Relaxed structures from a DFT study of In on Si's site at the 90° Shockley partial in Si (Fd-3m)

They can include metastable forms and reference structures, such as a clean host or a free molecule. Learned potentials proposed many of the starting structures, and made any amorphous part.

The defect in the dipole's cell (InSi575, charge -1), relaxed in r2SCAN:
576
Lattice="18.8433 -18.9121 -0.0004 21.0148 18.9121 -0.0003 0 0 15.3992" pbc="T T T"
Si 23.081 -12.989 0.044
Si 18.671 -12.198 0.042
Si 25.254 -12.158 0.035
Si 11.934 -9.845 0.035
Si 18.64 -9.839 -0.001
Si 14.172 -9.045 0.002
Si 9.706 -5.785 0.048
Si 30.72 5.799 0.048
Si 28.522 9.858 0.02
Si 15.168 12.169 0.034
Si 21.005 -16.149 0.106
Si 16.554 -15.344 0.097
Si 16.456 -12.985 0.052
Si 7.477 -6.654 0.054
Si 9.697 -3.369 0.069
Si 31.777 -2.887 0.128
Si 5.064 -2.747 0.113
Si 35.356 2.765 0.111
Si 8.645 2.896 0.128
Si 30.73 3.382 0.069
Si 4.337 3.572 0.102
Si 32.951 6.668 0.054
Si 21.752 12.207 0.052
Si 17.345 12.999 0.051
Si 23.967 12.998 0.053
Si 17.241 15.355 0.103
Si 23.867 15.359 0.099
Si 19.409 16.189 0.094
Si 37.937 -0.374 0.192
Si 2.478 0.407 0.199
Si 4.735 -0.391 0.266
Si 35.681 0.411 0.263
Si 31.335 -0.608 0.534
Si 9.088 0.618 0.533
Si 29.065 -0.619 1.422
Si 11.357 0.626 1.421
Si 15.745 -0.396 1.686
Si 22.417 -0.384 1.748
Si 18.008 0.396 1.747
Si 24.681 0.404 1.687
Si 26.372 -5.926 1.839
Si 26.435 -3.588 1.799
Si 13.149 -3.472 1.822
Si 19.903 -3.538 1.822
Si 28.649 -2.901 1.782
Si 15.45 -2.74 1.815
Si 22.139 -2.733 1.811
Si 18.287 2.744 1.811
Si 24.975 2.749 1.816
Si 11.773 2.908 1.781
Si 27.276 3.484 1.822
Si 13.987 3.593 1.798
Si 20.524 3.557 1.821
Si 14.051 5.933 1.837
Si 22.886 6.676 1.841
Si 22.977 9.008 1.792
Si 15.296 -9.835 1.931
Si 21.946 -9.842 1.916
Si 28.517 -9.799 1.862
Si 17.527 -9.051 1.918
Si 24.142 -9.036 1.905
Si 30.739 -6.788 1.857
Si 17.561 -6.688 1.874
Si 24.165 -6.693 1.862
Si 13.085 -5.852 1.879
Si 19.793 -5.897 1.864
Si 20.635 5.917 1.866
Si 27.339 5.865 1.878
Si 16.255 6.702 1.862
Si 9.685 6.797 1.857
Si 16.248 9.05 1.882
Si 11.899 9.807 1.862
Si 18.435 9.844 1.909
Si 25.16 9.837 1.898
Si 17.693 -16.138 2.03
Si 19.89 -15.345 2.023
Si 13.092 -13.012 1.985
Si 19.786 -12.99 1.973
Si 15.318 -12.205 1.971
Si 21.983 -12.196 1.963
Si 10.817 -9.023 1.961
Si 10.827 -6.618 1.962
Si 32.918 -5.983 1.966
Si 6.311 -5.888 1.985
Si 32.859 -3.65 2.04
Si 6.245 -3.512 2.024
Si 34.987 -2.757 2.039
Si 8.465 -2.648 2.029
Si 31.959 2.66 2.03
Si 5.437 2.775 2.037
Si 34.179 3.528 2.024
Si 7.566 3.663 2.04
Si 7.507 5.994 1.966
Si 29.597 6.631 1.96
Si 29.613 9.037 1.96
Si 18.447 12.204 1.969
Si 25.098 12.214 1.974
Si 20.632 13.048 1.967
Si 20.518 15.39 2.002
Si 22.729 16.157 2.032
Si 1.409 -0.395 2.118
Si 39.013 0.415 2.116
Si 34.62 -0.409 2.213
Si 5.806 0.43 2.21
Si 8.084 -0.31 2.393
Si 32.339 0.323 2.393
Si 12.367 -0.31 3.416
Si 28.051 0.314 3.417
Si 25.757 -0.399 3.586
Si 14.659 0.395 3.586
Si 29.653 -3.748 3.733
Si 16.553 -3.536 3.746
Si 23.205 -3.529 3.739
Si 18.815 -2.748 3.743
Si 25.428 -2.741 3.715
Si 12.021 -2.65 3.74
Si 19.085 -0.397 3.679
Si 21.341 0.413 3.679
Si 14.984 2.732 3.715
Si 28.399 2.656 3.739
Si 21.611 2.765 3.743
Si 17.2 3.515 3.739
Si 23.874 3.555 3.747
Si 10.771 3.757 3.732
Si 18.639 -9.839 3.847
Si 25.224 -9.824 3.834
Si 27.42 -9.05 3.788
Si 20.853 -9.046 3.836
Si 14.199 -6.664 3.808
Si 20.886 -6.688 3.793
Si 27.427 -6.731 3.768
Si 29.645 -6.053 3.77
Si 16.453 -5.899 3.793
Si 23.1 -5.885 3.782
Si 17.303 5.86 3.781
Si 23.968 5.919 3.793
Si 10.779 6.062 3.77
Si 12.998 6.739 3.768
Si 19.5 6.671 3.792
Si 26.225 6.678 3.808
Si 19.419 8.998 3.835
Si 12.999 9.06 3.789
Si 15.195 9.833 3.835
In 21.786 9.852 3.843
Si 16.554 -15.345 3.947
Si 16.456 -12.985 3.901
Si 23.082 -12.989 3.895
Si 18.671 -12.199 3.892
Si 25.254 -12.157 3.885
Si 11.933 -9.845 3.885
Si 14.171 -9.045 3.851
Si 7.47 -6.656 3.904
Si 9.701 -5.789 3.899
Si 9.692 -3.373 3.92
Si 30.729 3.383 3.918
Si 30.719 5.799 3.898
Si 32.949 6.668 3.904
Si 26.249 9.059 3.85
Si 28.49 9.856 3.884
Si 15.17 12.167 3.886
Si 21.744 12.373 3.899
Si 17.343 13.002 3.895
Si 23.974 13.041 3.902
Si 23.896 15.387 3.947
Si 21.006 -16.148 3.956
Si 31.778 -2.887 3.978
Si 5.084 -2.72 3.962
Si 37.941 -0.387 4.049
Si 2.481 0.408 4.05
Si 35.357 2.762 3.961
Si 8.645 2.897 3.978
Si 4.339 3.571 3.954
Si 17.242 15.356 3.954
Si 19.417 16.17 3.956
Si 4.746 -0.373 4.116
Si 35.685 0.407 4.114
Si 31.335 -0.609 4.383
Si 9.087 0.619 4.383
Si 29.065 -0.619 5.271
Si 11.358 0.627 5.271
Si 15.745 -0.396 5.536
Si 24.682 0.404 5.535
Si 26.435 -3.588 5.648
Si 28.649 -2.901 5.631
Si 22.417 -0.384 5.597
Si 18.009 0.396 5.598
Si 11.773 2.908 5.632
Si 13.987 3.594 5.648
Si 28.517 -9.799 5.711
Si 30.739 -6.788 5.707
Si 17.561 -6.688 5.723
Si 24.165 -6.693 5.711
Si 13.085 -5.852 5.729
Si 19.793 -5.897 5.713
Si 26.371 -5.926 5.688
Si 13.149 -3.472 5.672
Si 19.903 -3.538 5.672
Si 15.45 -2.74 5.666
Si 22.139 -2.733 5.66
Si 18.288 2.745 5.659
Si 24.975 2.748 5.665
Si 27.276 3.484 5.672
Si 20.525 3.558 5.673
Si 14.051 5.933 5.69
Si 20.635 5.918 5.709
Si 27.339 5.865 5.729
Si 16.255 6.703 5.711
Si 9.685 6.798 5.707
Si 11.899 9.807 5.712
Si 13.091 -13.012 5.834
Si 19.785 -12.991 5.823
Si 15.318 -12.205 5.82
Si 21.983 -12.196 5.813
Si 15.296 -9.835 5.78
Si 21.946 -9.842 5.765
Si 17.527 -9.051 5.767
Si 10.816 -9.023 5.81
Si 24.142 -9.036 5.754
Si 10.827 -6.618 5.811
Si 32.918 -5.982 5.816
Si 6.311 -5.887 5.835
Si 7.507 5.994 5.816
Si 29.597 6.631 5.811
Si 22.885 6.681 5.754
Si 29.613 9.037 5.81
Si 16.247 9.051 5.778
Si 18.434 9.843 5.772
Si 25.162 9.838 5.813
Si 18.446 12.205 5.809
Si 25.099 12.215 5.817
Si 20.63 13.052 5.835
Si 17.693 -16.138 5.88
Si 19.89 -15.346 5.873
Si 32.859 -3.65 5.89
Si 6.245 -3.512 5.874
Si 34.987 -2.757 5.889
Si 8.465 -2.648 5.883
Si 31.959 2.66 5.879
Si 5.437 2.775 5.892
Si 34.179 3.528 5.872
Si 7.566 3.663 5.891
Si 22.979 9.013 5.891
Si 20.519 15.392 5.895
Si 22.73 16.158 5.878
Si 1.409 -0.395 5.968
Si 39.013 0.414 5.969
Si 34.62 -0.409 6.063
Si 5.807 0.431 6.068
Si 8.085 -0.31 6.244
Si 32.339 0.323 6.242
Si 12.375 -0.303 7.266
Si 28.051 0.313 7.266
Si 25.757 -0.399 7.435
Si 14.669 0.407 7.436
Si 19.085 -0.399 7.529
Si 21.341 0.408 7.529
Si 27.419 -9.051 7.638
Si 20.885 -6.688 7.642
Si 27.426 -6.732 7.617
Si 29.645 -6.054 7.62
Si 16.454 -5.899 7.643
Si 23.1 -5.885 7.631
Si 29.652 -3.749 7.582
Si 16.554 -3.537 7.596
Si 23.205 -3.529 7.588
Si 18.815 -2.75 7.593
Si 25.428 -2.742 7.564
Si 12.026 -2.644 7.59
Si 28.401 2.655 7.588
Si 14.999 2.75 7.564
Si 21.612 2.758 7.593
Si 17.221 3.541 7.588
Si 23.883 3.523 7.611
Si 10.771 3.756 7.583
Si 17.325 5.898 7.63
Si 10.776 6.061 7.621
Si 12.994 6.738 7.62
Si 19.541 6.702 7.64
Si 12.98 9.059 7.649
Si 23.081 -12.989 7.745
Si 18.671 -12.198 7.741
Si 25.254 -12.158 7.735
Si 11.934 -9.845 7.734
Si 18.64 -9.839 7.696
Si 25.223 -9.824 7.684
Si 14.172 -9.045 7.7
Si 20.853 -9.046 7.684
Si 14.199 -6.664 7.658
Si 9.706 -5.785 7.75
Si 30.72 5.798 7.748
Si 23.981 5.876 7.656
Si 26.229 6.675 7.661
Si 19.575 9.061 7.675
Si 26.293 9.061 7.715
Si 15.169 9.834 7.699
Si 21.8 9.842 7.724
Si 28.521 9.858 7.75
Si 15.167 12.169 7.738
Si 21.752 12.209 7.734
Si 17.344 12.999 7.74
Si 23.967 12.998 7.75
Si 21.005 -16.148 7.807
Si 16.554 -15.344 7.797
Si 16.456 -12.985 7.75
Si 7.477 -6.654 7.754
Si 9.697 -3.369 7.77
Si 31.778 -2.887 7.827
Si 5.064 -2.747 7.812
Si 35.356 2.765 7.811
Si 8.645 2.897 7.829
Si 30.73 3.382 7.768
Si 4.337 3.572 7.805
Si 32.95 6.668 7.754
Si 17.241 15.355 7.804
Si 23.867 15.359 7.796
Si 19.409 16.188 7.818
Si 37.937 -0.375 7.906
Si 2.478 0.407 7.9
Si 4.736 -0.39 7.964
Si 35.681 0.411 7.966
Si 31.335 -0.609 8.233
Si 9.089 0.619 8.235
Si 29.065 -0.621 9.121
Si 11.36 0.629 9.121
Si 15.746 -0.393 9.386
Si 22.418 -0.388 9.448
Si 18.009 0.398 9.447
Si 24.685 0.391 9.391
Si 26.371 -5.928 9.537
Si 26.435 -3.591 9.496
Si 13.151 -3.47 9.522
Si 19.903 -3.54 9.522
Si 28.648 -2.902 9.48
Si 15.452 -2.738 9.515
Si 22.139 -2.736 9.51
Si 18.288 2.747 9.509
Si 24.984 2.731 9.524
Si 11.776 2.91 9.481
Si 27.28 3.479 9.524
Si 13.991 3.597 9.498
Si 20.525 3.552 9.521
Si 14.053 5.935 9.539
Si 15.299 -9.834 9.628
Si 21.944 -9.842 9.615
Si 28.509 -9.799 9.565
Si 17.529 -9.051 9.616
Si 24.139 -9.037 9.603
Si 30.736 -6.788 9.558
Si 17.561 -6.689 9.573
Si 24.164 -6.694 9.561
Si 13.088 -5.851 9.579
Si 19.794 -5.898 9.563
Si 20.633 5.912 9.561
Si 27.343 5.861 9.579
Si 16.259 6.705 9.56
Si 22.869 6.699 9.572
Si 9.682 6.797 9.558
Si 16.279 9.049 9.604
Si 22.895 9.066 9.634
Si 11.889 9.807 9.569
Si 25.133 9.845 9.629
Si 18.48 9.851 9.609
Si 17.693 -16.135 9.731
Si 19.891 -15.344 9.723
Si 13.093 -13.013 9.684
Si 19.785 -12.99 9.672
Si 15.319 -12.204 9.669
Si 21.982 -12.195 9.663
Si 10.829 -9.022 9.666
Si 10.831 -6.617 9.662
Si 32.915 -5.981 9.667
Si 6.317 -5.887 9.685
Si 32.856 -3.65 9.741
Si 6.243 -3.514 9.723
Si 34.985 -2.759 9.739
Si 8.464 -2.648 9.731
Si 31.961 2.659 9.729
Si 5.435 2.769 9.74
Si 34.18 3.528 9.723
Si 7.564 3.66 9.741
Si 7.504 5.991 9.667
Si 29.602 6.629 9.663
Si 29.631 9.035 9.669
Si 18.442 12.207 9.661
Si 25.105 12.218 9.669
Si 20.641 13.002 9.668
Si 20.529 15.361 9.722
Si 22.728 16.153 9.729
Si 1.406 -0.398 9.817
Si 39.014 0.419 9.821
Si 34.618 -0.411 9.914
Si 5.802 0.422 9.914
Si 8.084 -0.311 10.093
Si 32.338 0.322 10.093
Si 12.375 -0.303 11.116
Si 28.053 0.309 11.116
Si 25.762 -0.413 11.286
Si 14.67 0.408 11.286
Si 29.649 -3.748 11.432
Si 16.555 -3.536 11.446
Si 23.205 -3.532 11.439
Si 25.43 -2.751 11.415
Si 18.817 -2.748 11.443
Si 12.025 -2.644 11.439
Si 19.086 -0.397 11.379
Si 21.342 0.409 11.378
Si 28.405 2.652 11.439
Si 15 2.751 11.415
Si 21.612 2.76 11.442
Si 17.222 3.542 11.438
Si 23.877 3.543 11.446
Si 10.772 3.757 11.432
Si 18.639 -9.839 11.547
Si 25.216 -9.825 11.534
Si 27.41 -9.05 11.488
Si 20.853 -9.046 11.535
Si 14.202 -6.663 11.508
Si 20.885 -6.689 11.493
Si 27.423 -6.731 11.468
Si 29.642 -6.052 11.47
Si 16.456 -5.898 11.493
Si 23.1 -5.887 11.481
Si 17.326 5.899 11.481
Si 23.972 5.908 11.492
Si 10.778 6.062 11.47
Si 12.997 6.739 11.468
Si 19.542 6.701 11.492
Si 26.228 6.676 11.507
Si 12.999 9.06 11.489
Si 19.57 9.061 11.535
Si 15.198 9.834 11.534
Si 21.789 9.849 11.546
Si 16.553 -15.342 11.646
Si 16.455 -12.983 11.601
Si 23.08 -12.991 11.594
Si 18.671 -12.198 11.591
Si 25.251 -12.158 11.585
Si 11.947 -9.845 11.584
Si 14.181 -9.044 11.551
Si 7.476 -6.654 11.604
Si 9.707 -5.786 11.599
Si 9.696 -3.37 11.619
Si 30.733 3.38 11.618
Si 30.725 5.796 11.598
Si 32.954 6.668 11.603
Si 26.259 9.06 11.551
Si 28.501 9.858 11.584
Si 15.17 12.168 11.586
Si 21.75 12.211 11.593
Si 17.344 13 11.595
Si 23.967 12.997 11.601
Si 23.866 15.358 11.647
Si 21.004 -16.15 11.656
Si 31.775 -2.886 11.677
Si 5.063 -2.749 11.662
Si 37.943 -0.391 11.749
Si 2.477 0.404 11.749
Si 35.358 2.761 11.661
Si 8.646 2.897 11.678
Si 4.337 3.569 11.653
Si 17.241 15.354 11.654
Si 19.418 16.163 11.656
Si 4.735 -0.393 11.814
Si 35.685 0.404 11.814
Si 31.333 -0.608 12.084
Si 9.088 0.618 12.084
Si 29.065 -0.62 12.973
Si 11.359 0.628 12.971
Si 15.746 -0.393 13.236
Si 24.686 0.391 13.229
Si 28.648 -2.902 13.332
Si 22.419 -0.388 13.296
Si 18.009 0.397 13.297
Si 11.776 2.91 13.331
Si 13.991 3.596 13.348
Si 28.509 -9.799 13.407
Si 30.737 -6.788 13.406
Si 17.562 -6.689 13.423
Si 24.164 -6.694 13.412
Si 13.088 -5.851 13.428
Si 19.794 -5.898 13.413
Si 26.371 -5.928 13.39
Si 26.435 -3.591 13.351
Si 13.151 -3.47 13.371
Si 19.903 -3.54 13.371
Si 15.452 -2.739 13.364
Si 22.139 -2.736 13.36
Si 18.288 2.747 13.36
Si 24.983 2.731 13.355
Si 27.28 3.479 13.369
Si 20.525 3.552 13.371
Si 14.053 5.935 13.388
Si 20.633 5.911 13.413
Si 27.344 5.862 13.426
Si 16.259 6.704 13.412
Si 22.869 6.699 13.423
Si 9.682 6.797 13.406
Si 22.895 9.066 13.448
Si 11.889 9.808 13.404
Si 13.093 -13.013 13.534
Si 19.785 -12.99 13.522
Si 15.319 -12.204 13.52
Si 21.982 -12.195 13.513
Si 15.299 -9.834 13.482
Si 21.944 -9.842 13.466
Si 17.529 -9.051 13.468
Si 10.83 -9.022 13.505
Si 24.139 -9.037 13.455
Si 10.831 -6.617 13.511
Si 32.916 -5.982 13.515
Si 6.317 -5.887 13.535
Si 7.504 5.991 13.516
Si 29.602 6.63 13.508
Si 16.279 9.049 13.455
Si 29.631 9.035 13.501
Si 25.133 9.845 13.481
Si 18.48 9.851 13.472
Si 18.442 12.207 13.516
Si 25.104 12.217 13.521
Si 20.641 13.002 13.53
Si 17.693 -16.134 13.577
Si 19.891 -15.344 13.572
Si 32.856 -3.65 13.588
Si 6.242 -3.514 13.574
Si 34.985 -2.759 13.589
Si 8.464 -2.649 13.581
Si 31.961 2.66 13.58
Si 5.435 2.769 13.588
Si 34.18 3.528 13.572
Si 7.564 3.66 13.59
Si 20.529 15.36 13.574
Si 22.728 16.153 13.581
Si 1.406 -0.398 13.668
Si 39.014 0.42 13.663
Si 34.619 -0.411 13.762
Si 5.801 0.422 13.763
Si 8.083 -0.311 13.942
Si 32.339 0.322 13.942
Si 12.375 -0.303 14.966
Si 28.051 0.313 14.967
Si 25.757 -0.399 15.137
Si 14.669 0.407 15.136
Si 19.085 -0.399 15.228
Si 21.341 0.408 15.227
Si 27.419 -9.051 15.338
Si 20.886 -6.688 15.343
Si 27.426 -6.732 15.319
Si 29.645 -6.054 15.32
Si 16.454 -5.899 15.343
Si 23.1 -5.885 15.332
Si 29.652 -3.749 15.283
Si 16.554 -3.537 15.296
Si 23.205 -3.529 15.29
Si 18.815 -2.75 15.292
Si 25.428 -2.741 15.266
Si 12.026 -2.645 15.288
Si 14.998 2.75 15.265
Si 28.4 2.655 15.289
Si 21.612 2.758 15.292
Si 17.221 3.541 15.289
Si 23.883 3.523 15.28
Si 10.77 3.756 15.281
Si 17.325 5.898 15.332
Si 23.982 5.875 15.327
Si 10.776 6.061 15.318
Si 12.994 6.738 15.317
Si 19.541 6.701 15.344
Si 12.981 9.059 15.329
Si 25.223 -9.824 15.384
Si 20.853 -9.046 15.386
Si 14.199 -6.664 15.358
Si 26.23 6.675 15.353
Si 19.575 9.06 15.395
Si 26.294 9.06 15.386
Si 15.17 9.834 15.37
Si 21.801 9.841 15.368
